Relaxed structures: amorphous Ge46S49Te5

A learned potential made each cell by melting and quenching, and DFT then relaxed it at 0 K.

A cell of the glass, with its volume free (Ge46S49Te5), relaxed in r2SCAN+rVV10:
100
Lattice="13.728 0 0 0 13.728 0 0 0 13.728" pbc="T T T"
S 3.544 11.069 0.094
S 1.61 2.093 0.414
Ge 7.474 5.165 0.429
S 0.268 12.362 0.449
S 10.087 3.266 0.531
Ge 10.904 7.098 0.467
Ge 3.486 0.895 0.741
S 6.555 13 1.046
Ge 11.711 1.71 1.242
Ge 7.018 1.475 1.278
S 4.925 2.497 1.396
S 4.019 7.911 1.469
S 10.078 13.67 1.517
Ge 4.573 5.826 2.174
Ge 1.243 12.655 2.437
S 3.289 13.454 2.683
Ge 8.219 5.061 2.803
Ge 10.431 6.242 2.796
S 0.963 10.518 3
S 11.94 4.668 3.334
Ge 11.039 12.296 3.299
Ge 7.723 2.63 3.482
Te 8.712 10.726 3.545
S 13.643 0.275 3.632
S 1.357 6.938 3.769
Ge 2.851 5.258 3.949
Te 6.448 6.607 3.861
Te 11.563 8.471 3.945
S 1.761 3.267 4.085
Te 4.722 9.86 4.313
S 5.656 2.93 4.444
Ge 6.81 12.391 4.555
Ge 2.258 10.308 4.801
S 10.632 0.491 4.91
Ge 8.344 0.729 4.953
Ge 12.284 5.021 5.506
Ge 1.437 8.142 5.682
Ge 0.259 13.143 5.688
Ge 0.46 3.535 5.902
Ge 9.893 9.673 5.877
Ge 12.825 7.383 6.011
S 2.186 12.143 6.042
S 4.69 0.195 6.173
S 8.575 7.769 6.223
Ge 3.41 5.397 6.336
S 12.452 11.684 6.378
Ge 5.859 2.092 6.512
Ge 5.305 8.969 6.845
S 10.524 4.643 6.854
S 7.375 11.65 6.855
S 8.015 1.776 6.991
Ge 0.217 1.392 7.121
S 3.186 7.569 7.094
Ge 10.933 13.23 7.06
S 1.499 4.839 7.411
S 6.955 5.207 7.597
Ge 9.967 6.708 7.595
Ge 5.015 4.113 7.7
Ge 5.405 12.409 7.688
S 11.779 8.006 7.888
S 4.135 10.658 8.077
S 2.225 1.327 8.175
S 12.042 1.136 8.251
Ge 8.871 12.793 8.593
S 9.848 10.817 9.378
S 5.53 13.615 9.55
Ge 7.607 5.055 9.733
S 9.292 6.547 9.741
Ge 4.189 4.576 10.001
S 0.686 7.025 10.036
Ge 2.015 2.01 10.29
Te 8.158 2.619 10.623
S 0.513 3.602 10.671
S 1.233 10.584 10.709
Ge 1.928 5.375 10.845
S 5.817 5.861 10.886
S 6.682 10.394 10.962
Ge 5.163 11.992 11.032
S 4.019 2.593 11.101
S 1.549 0.018 11.166
Ge 8.778 11.148 11.316
S 11.858 8.979 11.397
S 3.895 8.331 11.534
Ge 0.298 8.702 11.523
Ge 3.262 10.494 11.639
S 9.031 13.311 11.857
Ge 10.9 4.56 12.276
S 12.121 1.183 12.608
S 9.053 6.279 12.887
Ge 0.483 0.528 13.036
S 2.28 5.45 13.068
S 9.162 10.003 13.179
Ge 10.881 12.669 13.16
Ge 8.041 2.899 13.262
Ge 4.807 12.861 13.324
Ge 2.843 7.604 13.365
S 12.499 5.682 13.487
Ge 11.434 9.629 13.601
Ge 4.994 4.622 13.685
S 0.891 8.62 13.673

A cell of the glass, with its volume free (Ge46S49Te5), relaxed in r2SCAN+rVV10:
100
Lattice="13.5842 0 0 0 13.5842 0 0 0 13.5842" pbc="T T T"
Ge 4.111 9.52 0.048
Ge 1.017 7.518 0.215
Te 6.42 2.406 0.33
Ge 3.259 3.083 0.3
S 0.37 9.857 0.567
Ge 8.468 5.193 0.753
Ge 3.854 12.871 0.888
S 6.29 5.851 1.148
S 9.2 12.614 1.528
S 1.67 12.888 1.73
Ge 10.369 0.938 1.778
Ge 13.511 2.37 2.088
S 3.776 10.008 2.214
Ge 1.655 10.757 2.161
S 12.323 4.265 2.317
S 1.76 6.842 2.506
S 12.385 0.486 2.561
S 9.273 5.886 2.769
S 11.993 7.695 2.89
S 9.176 2.306 3.116
S 1.805 2.234 3.186
S 8.728 9.382 3.205
Ge 4.233 6.882 3.265
Ge 6.488 0.417 3.509
Ge 10.431 4.141 3.525
Ge 9.311 11.537 3.481
Ge 0.398 7.987 3.846
Ge 6.345 4.179 3.921
S 4.123 4.628 3.914
Ge 10.724 9.027 4.157
S 0.923 10.146 4.172
S 11.377 11.17 4.238
S 4.474 13.105 4.312
S 7.964 12.554 4.94
Ge 1.477 3.749 4.968
S 6.36 2.093 5.34
S 12.772 2.723 5.395
Ge 4.012 10.049 5.485
S 3.672 7.613 5.566
S 1.37 13.317 5.803
Ge 11.299 4.362 5.865
S 0.565 7.16 5.883
Ge 4.468 0.926 6.042
Ge 9.216 0.928 6.013
Te 7.368 5.797 6.136
S 10.5 8.231 6.233
S 6.152 9.713 6.397
Ge 2.132 1.75 6.481
Ge 12.093 6.665 6.59
S 11.304 13.477 6.582
Ge 5.579 7.624 6.861
S 2.053 10.291 7.34
Ge 12.223 1.811 7.581
S 10.295 3.329 7.57
Ge 0.846 12.23 7.749
Ge 6.528 3.764 7.841
S 4.325 4.384 7.783
Ge 8.067 13.284 7.935
S 0.728 4.322 7.968
S 8.963 11.24 8.033
Ge 11.877 11.677 8.183
Te 5.375 12.988 8.159
Ge 1.325 2.171 8.825
S 12.37 7.118 8.786
S 2.519 7.19 8.84
Ge 4.711 7.565 9.214
Ge 2.348 9.347 9.357
Ge 3.661 3.054 9.485
S 2.009 12.944 9.607
Ge 5.803 1.571 9.668
Ge 13.281 5.23 9.65
S 7.649 8.501 9.893
S 8.236 0.865 9.969
S 4.474 9.691 9.967
S 11.89 13.256 9.973
Te 7.477 4.85 10.238
Ge 8.674 10.495 10.164
Ge 9.342 6.985 10.525
S 0.619 9.609 10.704
Ge 0.42 0.553 10.846
Te 11.514 4.009 11.048
Ge 5.333 6.104 11.088
S 10.68 10.021 11.082
S 1.313 5.387 11.359
Ge 8.472 12.62 11.479
Ge 3.497 4.394 11.572
Ge 5.571 0.885 12.041
Ge 11.164 12.088 12.028
Ge 0.948 11.372 12.224
S 6.361 12.391 12.293
S 3.39 11.354 12.541
S 3.353 0.939 12.657
Ge 8.772 3.166 12.698
S 3.218 7.65 12.944
S 8.794 7.141 12.987
Ge 6.511 7.237 12.975
Ge 13.252 4.771 13.072
S 10.544 1.741 13.346
S 0.678 2.623 13.53
S 6.317 9.39 13.537

A cell of the glass, with its volume free (Ge46S49Te5), relaxed in r2SCAN+rVV10:
100
Lattice="13.657 0 0 0 13.657 0 0 0 13.657" pbc="T T T"
S 6.029 3.767 0.312
Ge 12.844 1.662 0.375
S 2.979 2.254 0.607
S 3.517 10.305 0.701
S 8.996 1.808 0.953
Ge 5.8 9.675 0.969
S 2.244 6.853 1.193
Ge 9.131 11.802 1.177
S 11.328 12.131 1.18
S 5.907 7.345 1.325
S 12.277 5.484 1.532
S 0.267 9.931 1.492
Ge 2.848 0.167 1.596
S 0.414 0.024 1.672
S 8.709 9.713 1.803
Ge 10.671 8.492 1.87
Ge 2.189 8.949 1.906
Ge 11.771 3.296 2.19
Ge 4.111 6.742 2.42
Ge 6.125 3.828 2.546
Ge 8.057 1.107 2.829
S 8.103 12.572 3.062
Ge 12.46 9.659 3.208
S 5.966 1.707 3.302
S 4.17 4.708 3.346
S 7.73 5.101 3.287
Ge 5.388 10.112 3.469
S 13.583 3.17 3.642
S 9.854 7.22 3.616
Ge 0.41 1.042 3.693
Ge 9.918 4.398 3.808
S 3.432 8.551 3.805
S 2.597 0.964 4.15
S 6.76 8.527 4.243
S 9.47 1.921 4.406
S 13.338 7.879 4.417
S 1.676 11.205 4.478
Ge 13.154 11.438 4.85
S 12.653 13.622 5.05
Ge 11.309 7.318 5.298
Ge 4.95 11.86 5.4
Ge 2.561 12.86 5.837
Te 1.818 5.431 6.036
Ge 7.302 9.409 6.164
S 9.132 10.742 6.152
Ge 8.228 1.816 6.332
Ge 4.417 5.933 6.285
Te 11.202 5.047 6.436
Ge 6.36 0.194 6.528
Ge 10.829 9.351 6.67
S 7.382 3.848 6.791
S 4.504 1.598 6.853
S 12.561 10.749 6.942
Ge 0.526 7.53 7.039
S 5.51 10.417 7.056
S 7.82 7.525 7.222
S 2.2 9.209 7.234
Ge 5.195 3.704 7.526
S 9.98 1.537 7.691
S 4.428 6.596 8.693
Ge 9.426 3.446 8.806
Ge 4.334 13.54 8.788
S 6.684 13.59 8.763
S 1.868 3.675 8.937
S 10.802 8.533 8.854
Ge 3.027 8.374 9.053
Ge 8.495 8.441 9.122
Te 0.298 0.4 9.375
S 7.958 10.568 9.432
Ge 2.864 5.4 9.938
S 11.698 3.618 9.98
Ge 11.033 10.745 10.027
Ge 5.469 3.384 10.124
Ge 10.388 5.632 10.229
S 1.534 7.176 10.259
Te 4.3 10.128 10.505
S 4.218 1.409 10.597
Ge 1.949 2.062 10.563
S 7.669 7.082 10.643
S 13.283 10.351 10.68
Ge 7.902 2.793 10.904
Te 9.818 13.636 11.313
Ge 13.633 12.426 11.409
S 4.214 4.723 11.541
Ge 7.769 10.224 11.68
S 11.866 6.922 11.9
Ge 6.083 8.343 11.946
S 9.151 4.502 12.085
S 10.004 9.762 12.114
Ge 11.081 3.1 12.183
Ge 2.129 10.045 12.343
S 1.95 12.403 12.441
S 1.001 4.78 12.559
Ge 7.993 12.437 12.753
Ge 1.241 2.553 12.914
Ge 11.847 13.32 12.945
Ge 12.461 5.006 13.031
Ge 7.201 2.01 13.206
Ge 9.953 7.573 13.159
S 6.163 13.63 13.237

A cell of the glass, with its volume free (Ge46S49Te5), relaxed in r2SCAN+rVV10:
100
Lattice="13.5943 0 0 0 13.5943 0 0 0 13.5943" pbc="T T T"
Ge 11.684 12.762 0.134
Ge 4.835 6.051 0.164
Ge 7.348 0.646 0.709
S 9.389 7.526 0.737
S 3.013 7.69 0.651
Ge 4.107 9.588 1.051
S 9.471 1.013 1.227
Ge 7.416 10.841 1.337
S 3.392 4.465 1.352
Ge 4.337 2.433 1.51
S 6.2 8.973 1.504
Ge 10.752 9.294 1.472
Te 13.475 2.472 1.562
S 6.567 2.547 1.695
S 6.314 12.689 1.969
S 0.222 5.887 2.131
S 11.816 12.535 2.425
S 9.068 10.328 2.705
Ge 11.457 5.474 2.848
Ge 0.27 0.019 2.879
Ge 0.325 8.163 2.879
S 3.518 10.387 3.104
Ge 9.584 13.314 3.189
Ge 1.12 10.939 3.273
S 3.61 1.491 3.378
Ge 3.991 8.073 3.878
S 5.578 4.501 4.105
S 9.098 3.88 4.197
Te 11.618 7.943 4.393
S 12.295 4.24 4.725
Ge 2.365 5.349 4.659
S 1.785 7.712 4.717
S 7.757 7.091 4.805
Ge 10.794 1.211 4.9
Ge 4.999 2.459 4.871
S 13.067 0.684 5.035
Ge 0.629 2.818 5.132
Ge 7.474 4.896 5.243
S 6.665 1.1 5.418
S 1.194 11.144 5.561
Ge 2.395 13.161 5.672
Ge 10.492 3.46 6.109
S 7.533 10.377 6.215
S 4.569 8.419 6.256
Ge 6.842 8.289 6.449
S 4.412 11.951 6.377
S 3.643 2.981 6.554
Ge 3.985 6.076 6.609
Ge 12.556 6.91 6.646
Ge 0.852 5.291 6.731
Te 10.134 13.003 6.867
Ge 9.608 10.225 7.243
Ge 5.971 13.471 7.239
S 7.381 4.165 7.329
S 0.199 3.267 7.426
S 10.538 6.353 7.509
S 13.078 8.863 7.731
Ge 1.877 8.806 7.841
S 2.155 0.139 8.112
Ge 4.104 1.41 8.125
S 2.296 6.268 8.25
Ge 5.848 5.589 8.255
Ge 3.079 11.514 8.331
S 7.144 7.498 8.483
Ge 8.239 13.517 8.816
Ge 12.094 0.412 8.923
S 8.695 11.174 9.388
Ge 11.112 5.677 9.568
S 12.571 11.673 9.639
S 10.542 3.54 9.877
S 4.789 11.872 9.902
S 3.729 2.593 9.966
S 13.229 6.083 10.012
Ge 4.288 7.32 10.156
Ge 12.711 8.413 10.187
Ge 5.473 4.063 10.378
S 10.355 0.395 10.597
Te 2.025 8.88 10.741
Ge 10.538 11.729 10.668
S 9.954 7.206 10.795
Te 0.343 1.535 11.108
Ge 0.865 12.393 11.21
Ge 4.219 10.307 11.344
S 3.927 5.442 11.566
S 5.622 8.635 11.597
S 6.964 1.009 12.155
Ge 10.531 3.296 12.155
Ge 6.599 3.26 12.653
Ge 10.865 6.94 12.833
S 8.046 11.351 12.857
Ge 12.138 1.502 12.996
S 8.684 4.207 12.97
Ge 10.261 10.867 12.985
S 12.779 8.102 13.05
Ge 1.93 3.169 13.212
S 11.818 4.943 13.173
Ge 0.485 6.117 13.301
S 3.859 11.332 13.288
S 0.111 11.81 13.291
S 3.398 1.371 13.43

A cell of the glass, with its volume free (Ge46S49Te5), relaxed in r2SCAN+rVV10:
100
Lattice="13.4536 0 0 0 13.4536 0 0 0 13.4536" pbc="T T T"
Ge 10.651 1.9 0.048
S 2.503 3.667 0.079
S 7.773 9.32 0.215
Ge 8.249 11.527 0.224
S 12.654 3.026 0.298
Ge 12.539 5.263 0.308
S 8.804 3.106 0.685
S 10.545 6.181 0.676
Ge 11.825 13.272 1.113
S 2.896 0.616 1.179
Ge 3.101 7.652 1.488
S 4.866 9.359 1.75
S 4.471 5.737 1.896
S 10.861 11.411 1.909
Ge 4.836 13.149 1.866
S 0.193 6.152 1.98
Ge 2.823 4.16 2.238
Ge 8.87 12.595 2.488
S 13.031 0.7 2.786
S 1.722 11.128 2.81
Ge 9.062 8.58 2.938
Ge 1.647 13.358 2.899
Ge 3.98 10.995 2.99
Te 6.297 1.448 3.13
Ge 0.451 4.156 3.251
Ge 10.246 3.63 3.563
S 7.837 10.781 3.645
Ge 4.084 2.756 3.802
S 10.602 5.89 4.128
S 7.36 7.526 4.166
Ge 12.444 10.545 4.243
S 0.182 8.431 4.28
S 7.998 3.759 4.369
Ge 2.65 6.771 4.644
Ge 2.642 1.02 4.899
S 4.4 9.914 4.932
Ge 8.548 5.847 4.966
S 10.577 9.145 4.967
S 10.354 12.713 5.239
S 0.82 5.342 5.29
Te 4.45 4.749 5.54
Ge 9.225 10.824 5.475
S 4.296 13.203 5.755
S 12.618 1.557 6.034
Ge 10.714 3.035 6.069
Ge 0.665 8.717 6.415
Ge 3.455 11.237 6.466
Ge 1.287 1.83 6.786
Te 0.865 11.318 6.803
S 2.569 7.656 6.885
Ge 7.651 0.438 7.002
Ge 2.011 4.188 7.039
S 5.956 7.978 7.076
S 6.148 2.323 7.287
Ge 8.807 5.386 7.411
Ge 11.347 13.37 7.38
S 10.954 4.72 7.524
S 9.604 1.636 7.626
S 12.312 8.176 7.576
S 8.438 10.739 7.562
Ge 7.644 8.707 8.239
S 0.399 4.995 8.459
S 4.203 10.742 8.558
Ge 7.348 3.711 8.676
S 9.228 7.216 8.7
Ge 5.085 0.559 8.798
Te 1.793 0.747 9.022
Ge 4.606 8.262 8.966
Ge 3.886 3.804 9.209
S 5.747 5.102 9.418
S 7.356 0.027 9.505
Ge 12.655 8.787 9.702
S 12.225 11.034 9.828
Ge 1.996 11.026 9.87
S 12.006 1.477 9.951
S 1.484 8.627 10.014
S 6.736 9.229 10.233
Ge 7.846 2.017 10.509
Ge 0.808 4.316 10.567
S 4.449 1.951 10.711
S 2.898 5.249 10.656
S 10.336 4.392 11.003
Ge 10.236 2.111 11.098
Ge 0.465 1.822 11.306
Ge 11.236 7.496 11.376
Ge 8.486 8.241 11.693
S 9.527 12.02 11.842
S 13.418 6.146 11.879
Ge 11.586 11.093 11.972
S 2.747 10.951 12.212
Ge 6.095 2.328 12.375
S 7.448 6.211 12.448
Ge 1.666 8.792 12.476
S 3.868 7.622 12.559
Ge 4.888 9.861 12.72
Ge 4.342 4.856 12.814
Ge 9.213 4.945 12.839
S 13.091 12.518 12.9
Te 5.905 12.858 12.878
S 11.755 9.145 12.985

A cell of the glass, with its volume free (Ge46S49Te5), relaxed in r2SCAN+rVV10:
100
Lattice="13.5535 0 0 0 13.5535 0 0 0 13.5535" pbc="T T T"
Ge 13.324 4.58 0.073
S 5.885 9.91 0.324
S 10.857 1.625 0.382
S 12.112 6.484 0.492
Te 1.309 1.11 0.616
Ge 5.116 0.137 0.705
S 1.294 8.628 0.667
Ge 7.327 2.491 0.88
S 12.318 11.872 1.001
S 4.924 2.277 1.315
Ge 4.353 6.695 1.305
Ge 7.773 10.03 1.507
Ge 2.281 10.514 1.476
Ge 12.505 0.512 1.638
S 2.569 5.544 1.844
Ge 4.36 9.148 1.829
Ge 8.936 13.247 1.773
S 13.438 3.918 2.178
S 4.318 12.56 2.44
S 8.463 8.131 2.45
Ge 13.013 6.185 2.667
S 5.746 5.736 2.796
S 11.651 8.987 2.823
S 8.061 1.598 2.987
Ge 12.66 10.956 3.011
S 7.827 11.61 3.007
S 9.469 5.031 3.184
Ge 1.688 7.304 3.167
Ge 3.415 1.054 3.322
S 1.323 10.999 3.461
Ge 6.689 7.554 3.644
Ge 10.153 2.677 3.761
S 5.253 9.242 3.906
Ge 12.419 0.778 4.191
Ge 11.256 5.939 4.347
Ge 3.029 3.94 4.619
Ge 7.601 4.382 4.615
S 11.655 12.141 4.575
Ge 1.327 0.289 4.775
S 5.131 1.438 4.871
Ge 11.093 8.379 5.045
S 1.747 5.862 5.29
S 12.254 4.225 5.393
S 7.376 6.755 5.598
S 8.953 2.906 5.895
S 1.613 2.361 6.037
Ge 3.717 6.779 6.1
S 13.075 8.807 6.126
S 7.332 12.563 6.152
S 4.58 4.629 6.285
Ge 5.257 13.4 6.347
Ge 8.886 8.474 6.425
S 3.711 11.821 6.403
Ge 0.153 12.759 6.841
Te 11.499 0.865 7.183
Ge 10.782 3.81 7.163
S 9.92 6.605 7.423
Ge 2.664 1.762 7.914
Ge 12.896 10.414 7.866
Ge 7.569 11.41 8.004
S 9.75 10.767 8.062
S 6.134 9.694 8.213
S 1.741 9.968 8.478
Te 5.127 1.222 8.591
S 1.464 0.01 8.718
Ge 3.366 11.887 8.734
Ge 11.448 7.536 8.815
Ge 4.7 4.66 8.898
S 2.388 3.642 9.15
S 3.565 6.802 9.305
S 7.344 6.525 9.489
Ge 11.199 1.095 9.773
S 11.985 5.314 9.762
Ge 0.76 6.137 9.842
S 7.553 12.62 9.891
S 9.376 2.504 9.954
Ge 6.762 8.666 10.131
Ge 9.525 11.551 10.18
Ge 1.578 9.762 10.718
S 12.967 2.022 10.841
Ge 10.326 4.23 11.014
Ge 4.686 7.753 10.987
S 0.033 8.196 11.041
S 11.105 12.78 11.073
Ge 8.668 6.102 11.231
S 10.194 7.815 11.198
Ge 2.759 2.779 11.418
Ge 8.786 9.59 11.424
Te 5.389 3.714 11.623
S 0.756 11.641 11.595
S 3.572 9.588 11.67
Te 1.867 5.281 12.211
S 4.069 12.997 12.377
Ge 11.855 3.008 12.514
Ge 5.375 6.09 12.678
S 7.579 6.428 13.147
Ge 12.738 8.848 13.344
Ge 2.111 12.334 13.294
S 9.254 10.468 13.432
S 7.262 0.163 13.54
